Relaxed point defects in Ag2ZnSnSeS3 (Cm)

Each is one defect in a periodic cell, named by the atoms that it adds and removes. Nearby atoms may have rearranged, and its site needn't be the most stable one. Unless it was free, the lattice is the bulk crystal's, which may come from another functional.

Sn in place of one Ag atom (Ag11S18Se6Sn7Zn6, charge +1), loosely relaxed in r2SCAN:
48
Lattice="7.9177 -3.8906 6.1365 -7.9126 3.8906 6.1708 -7.9151 -7.7813 0.0172" pbc="T T T"
S -1.996 -1.93 1.59
S -5.904 -5.802 1.705
Zn -5.936 -7.797 3.035
Zn -1.958 -3.869 2.961
Sn -5.965 -3.786 3.103
Sn -2.072 -0.015 3.105
S -4.041 -7.787 4.416
Se 4.039 -3.96 4.411
S -7.987 -3.877 4.429
S -0.089 -3.919 4.38
S -4.1 -0.003 4.415
Se -3.874 -3.834 4.525
Se -7.886 0.025 4.521
Se 0.02 -7.895 4.567
Se -7.891 -7.775 4.55
Se -11.916 -3.847 4.554
Ag -3.854 -9.689 6.064
Ag -3.957 -5.937 6.137
Ag -7.971 2.207 6.109
Sn -0.096 -10.179 6.235
Ag 3.908 -5.991 6.197
Ag -7.966 -5.681 6.189
Ag -0.074 -5.714 6.164
Ag -8.04 -2.063 6.174
Ag -0.028 -2.128 6.164
Ag -4.176 -1.782 6.207
Ag -11.939 -1.727 6.179
Ag -4.09 1.813 6.155
S -2.076 -1.97 7.617
S 2.036 -2.043 7.604
S -9.974 -5.836 7.699
S -5.946 -5.769 7.7
S 1.924 -5.774 7.737
S -2.018 -5.862 7.777
S -6.079 -2.003 7.799
S -9.959 -1.92 7.791
S -6.017 2.003 7.773
S -2.132 -9.611 7.913
Zn -2.046 -0.04 8.92
Sn -5.894 -7.822 8.993
Zn -5.897 -3.922 9.148
Zn 1.967 -3.855 9.101
Sn -9.978 -3.913 9.183
Sn -2.02 -3.855 9.156
Sn -6.003 0 9.183
Zn -1.993 -7.658 9.255
S -0.072 -0.178 10.175
S -4.029 -3.852 10.533

Sn in place of one Ag atom (Ag11S18Se6Sn7Zn6, charge +2, atomic moments summing to 0.7 μB), loosely relaxed in r2SCAN:
48
Lattice="7.9177 -3.8906 6.1365 -7.9126 3.8906 6.1708 -7.9151 -7.7813 0.0172" pbc="T T T"
S -5.962 -5.849 1.619
S -2.03 -1.986 1.568
Zn -1.989 -3.898 2.944
Zn -5.975 -7.855 3.007
Sn -5.981 -3.791 3.07
Sn -2.04 -0.075 3.056
S -0.102 -3.922 4.338
S -4.081 -7.744 4.381
S -8.005 -3.889 4.381
S -4.056 0.006 4.377
Se -7.892 -7.787 4.535
Se 0.013 -7.685 4.521
Se -11.832 -3.948 4.529
Se -3.907 -3.881 4.51
Se 3.988 -3.888 4.493
Se -7.867 -0.04 4.514
Sn -0.064 -9.837 6.111
Ag -4.04 -9.558 6.126
Ag 3.91 -5.992 6.121
Ag -7.985 -5.673 6.144
Ag -0.078 -2.156 6.126
Ag -11.936 -1.847 6.144
Ag -4.066 -5.952 6.178
Ag -7.973 -2.125 6.198
Ag -4.008 -1.776 6.173
Ag -3.995 1.733 6.208
Ag -7.977 2.022 6.172
Ag -0.063 -5.543 6.253
S -2.062 -5.849 7.739
S 1.963 -5.776 7.719
S 1.928 -1.991 7.695
S -9.96 -1.923 7.742
S -2.014 -1.917 7.736
S -5.984 1.972 7.742
S -2.076 -9.677 7.769
S -9.91 -5.874 7.769
S -6.023 -5.792 7.759
S -5.983 -1.996 7.755
Sn -5.91 -7.798 9.106
Sn -10.027 -3.891 9.147
Zn -5.846 -3.894 9.11
Zn 1.981 -3.875 9.108
Zn -2.051 -0.018 9.087
Zn -1.969 -7.687 9.153
Sn -2.02 -3.88 9.181
Sn -5.991 -0.012 9.169
S -4.031 -3.906 10.549
S -0.07 -0.099 10.469

Sn in place of one Zn atom (Ag12S18Se6Sn7Zn5, charge +2), loosely relaxed in r2SCAN:
48
Lattice="7.9177 -3.8906 6.1365 -7.9126 3.8906 6.1708 -7.9151 -7.7813 0.0172" pbc="T T T"
S -5.992 -5.816 1.551
S -2.004 -1.986 1.574
Sn -2.132 -0.001 2.947
Sn -5.957 -7.784 3.004
Zn -1.987 -3.888 2.955
Sn -5.989 -3.783 3.075
S -3.978 -7.774 4.432
S -8.011 -3.918 4.383
S -0.101 -3.865 4.352
S -4.067 -0.033 4.387
Se 0.056 -7.738 4.513
Se -11.841 -3.896 4.51
Se -3.913 -3.918 4.507
Se 4.004 -3.865 4.492
Se -7.879 -0.041 4.525
Se -0.049 -0.012 4.573
Ag -0.1 -9.866 6.087
Ag 3.923 -5.969 6.139
Ag -11.905 -1.799 6.122
Ag -3.986 1.798 6.111
Ag -8.019 2.074 6.102
Ag -4.01 -9.617 6.216
Ag -4.013 -5.937 6.231
Ag -7.992 -5.607 6.231
Ag -0.06 -5.616 6.163
Ag -0.081 -2.203 6.225
Ag -8.008 -2.138 6.179
Ag -4.024 -1.834 6.168
S -1.991 -9.677 7.739
S -2.007 -5.869 7.746
S 1.947 -5.78 7.712
S -6 -2 7.733
S 1.93 -1.982 7.733
S -2.048 -1.922 7.749
S -5.993 1.925 7.701
S -9.974 -5.885 7.762
S -5.998 -5.809 7.755
S -9.972 -1.906 7.75
Zn -1.981 -7.761 9.122
Sn -9.847 -3.888 9.128
Zn -5.912 -3.911 9.126
Zn 1.96 -3.877 9.115
Zn -1.966 -0.027 9.118
Sn -5.99 -7.788 9.173
Sn -2.03 -3.897 9.18
Sn -5.981 -0.103 9.228
S -4.048 -3.868 10.533
S -0.087 -0.001 10.508
